Relaxed structures: InOBr on BiITe

In the stack, the two sheets are strained by up to about 3% to share a cell.

The stack (Bi12Br26I12In26O26Te12), relaxed in r2SCAN+rVV10:
114
Lattice="12.8901 0 0 0.1297 15.0882 0 0 0 27.2758" pbc="T T F"
I 0.026 2.504 6.987
I 4.324 2.508 6.985
I 8.619 2.506 6.986
I 2.207 6.276 6.986
I 6.504 6.277 6.985
I 10.799 6.276 6.985
I 0.092 10.048 6.985
I 4.391 10.049 6.983
I 8.686 10.048 6.983
I 2.273 13.822 6.985
I 6.572 13.823 6.983
I 10.868 13.821 6.986
Bi 0.001 0 9.079
Bi 4.3 0.001 9.074
Bi 8.596 -0.001 9.08
Bi 2.182 3.771 9.081
Bi 6.48 3.77 9.082
Bi 10.775 3.77 9.084
Bi 4.363 7.541 9.074
Bi 8.661 7.541 9.079
Bi 12.953 7.54 9.076
Bi 2.247 11.314 9.068
Bi 6.547 11.315 9.071
Bi 10.838 11.312 9.076
Te 2.159 1.264 10.805
Te 6.454 1.272 10.812
Te 10.748 1.265 10.817
Te 4.328 5.044 10.809
Te 8.627 5.044 10.819
Te 12.921 5.038 10.813
Te 2.208 8.811 10.785
Te 6.51 8.824 10.798
Te 10.805 8.81 10.806
Te 4.404 12.589 10.783
Te 8.698 12.589 10.806
Te 12.993 12.575 10.792
Br 4.773 0.745 14.376
Br 0.813 1.918 14.38
Br 9.754 3.073 14.372
Br 5.805 4.225 14.376
Br 1.847 5.396 14.374
Br 10.776 6.555 14.37
Br 6.823 7.7 14.385
Br 2.872 8.875 14.397
Br 11.804 10.043 14.376
Br 7.837 11.189 14.375
Br 3.877 12.352 14.4
Br 12.818 13.531 14.39
Br 8.861 14.681 14.37
In 0.311 0.171 16.347
In 9.247 1.333 16.34
In 5.291 2.491 16.341
In 1.332 3.651 16.342
In 10.265 4.812 16.34
In 6.31 5.972 16.345
In 2.352 7.133 16.345
In 11.285 8.293 16.339
In 7.328 9.456 16.344
In 12.306 11.775 16.345
In 8.354 12.94 16.34
In 4.396 14.1 16.347
In 3.373 10.615 16.352
O 11.222 0.75 16.985
O 7.268 1.91 16.984
O 3.311 3.071 16.981
O 12.243 4.233 16.983
O 8.288 5.392 16.985
O 4.331 6.552 16.985
O 0.374 7.715 16.982
O 9.308 8.875 16.982
O 5.353 10.034 16.986
O 1.394 11.197 16.986
O 10.329 12.357 16.983
O 6.375 13.517 16.982
O 2.418 14.68 16.987
O 4.779 0.751 17.66
O 0.822 1.91 17.659
O 9.757 3.072 17.658
O 5.798 4.232 17.66
O 1.842 5.392 17.658
O 10.775 6.553 17.657
O 6.819 7.716 17.661
O 2.862 8.874 17.666
O 11.795 10.033 17.658
O 7.842 11.198 17.659
O 3.886 12.358 17.665
O 12.819 13.515 17.663
O 8.864 14.679 17.657
In 6.756 0.169 18.304
In 2.801 1.332 18.304
In 11.735 2.49 18.303
In 7.778 3.651 18.303
In 3.821 4.813 18.303
In 12.753 5.973 18.302
In 8.796 7.135 18.302
In 4.84 8.293 18.303
In 0.883 9.455 18.304
In 9.818 10.615 18.304
In 5.862 11.774 18.303
In 1.908 12.938 18.305
In 10.842 14.097 18.304
Br 11.223 0.751 20.262
Br 7.266 1.912 20.261
Br 3.31 3.072 20.262
Br 12.246 4.232 20.261
Br 8.286 5.393 20.261
Br 4.331 6.553 20.262
Br 0.375 7.713 20.261
Br 9.306 8.874 20.261
Br 5.352 10.036 20.262
Br 1.395 11.196 20.261
Br 10.33 12.357 20.261
Br 6.375 13.517 20.26
Br 2.418 14.678 20.262
